Relaxed surfaces of CsPt4Si4 (I4/m)

Miller indices refer to the conventional cell with roughly a = 8.6 Å, c = 4.6 Å. A slab's termination, or an adsorbate's site, needn't be the most stable one. Unless it was free, the lattice is the bulk crystal's, which may come from another functional.

A (110) slab (4 Cs, 16 Pt and 16 Si atoms), relaxed in RPBE:
36
Lattice="6.5945 0 0 -3.248 8.6676 0 0 0 28.7304" pbc="T T F"
Cs -2.868 7.816 7.719
Pt 2.111 3.264 9.387
Pt 0.466 7.591 9.375
Si 2.932 1.095 9.905
Si 1.272 5.427 9.902
Pt 4.925 1.841 11.196
Pt 3.295 6.182 11.212
Pt 0.888 0.332 11.308
Si 0.731 2.744 11.258
Si 3.479 3.776 11.339
Pt -0.739 4.666 11.282
Si -0.887 7.079 11.303
Si 1.843 8.106 11.374
Si 2.865 1.072 12.644
Si 1.224 5.403 12.642
Pt 2.147 3.279 13.368
Pt 0.517 7.605 13.399
Cs -0.812 2.199 14.353
Cs 4.158 6.469 14.377
Pt 2.829 1.063 15.331
Pt 1.2 5.389 15.362
Si 2.122 3.265 16.089
Si 0.481 7.595 16.086
Si 1.503 0.561 17.356
Si 4.233 1.588 17.427
Pt 4.086 4.001 17.448
Si -0.132 4.892 17.391
Pt 2.459 8.336 17.423
Pt 0.052 2.485 17.518
Si 2.616 5.924 17.473
Pt -1.579 6.826 17.535
Si 2.075 3.241 18.828
Si 0.414 7.572 18.825
Pt 1.236 5.404 19.343
Pt 2.88 1.077 19.355
Cs 6.214 0.851 21.011

A (110) slab with H added as an adsorbate (4 Cs, 1 H, 16 Pt and 16 Si atoms), relaxed in RPBE with the first 23 atoms held:
37
Lattice="6.5945 0 0 -3.248 8.6676 0 0 0 28.7304" pbc="T T F"
Cs -2.868 7.816 6.469
Pt 2.111 3.264 8.137
Pt 0.466 7.591 8.125
Si 2.932 1.095 8.655
Si 1.272 5.427 8.652
Pt 4.925 1.841 9.946
Si 0.731 2.744 10.008
Pt -0.739 4.666 10.032
Pt 3.295 6.182 9.962
Pt 0.888 0.332 10.058
Si 3.479 3.776 10.089
Si -0.887 7.079 10.053
Si 1.843 8.106 10.124
Si 2.865 1.072 11.394
Si 1.224 5.403 11.392
Pt 2.147 3.279 12.118
Pt 0.517 7.605 12.149
Cs -0.812 2.199 13.103
Cs 4.158 6.469 13.127
Pt 2.829 1.063 14.081
Pt 1.2 5.389 14.112
Si 2.122 3.265 14.839
Si 0.481 7.595 14.836
Si -0.152 4.881 16.116
Si 1.569 0.594 16.179
Si 4.178 1.562 16.226
Pt 4.087 3.992 16.195
Si 2.63 5.931 16.204
Pt 2.462 8.343 16.189
Pt 0.048 2.475 16.278
Pt -1.58 6.84 16.281
Si 0.419 7.6 17.549
Si 2.073 3.216 17.553
Pt 1.228 5.401 18.046
Pt 2.894 1.083 18.258
Cs 6.214 0.837 19.886
H 2.9 1.091 19.943
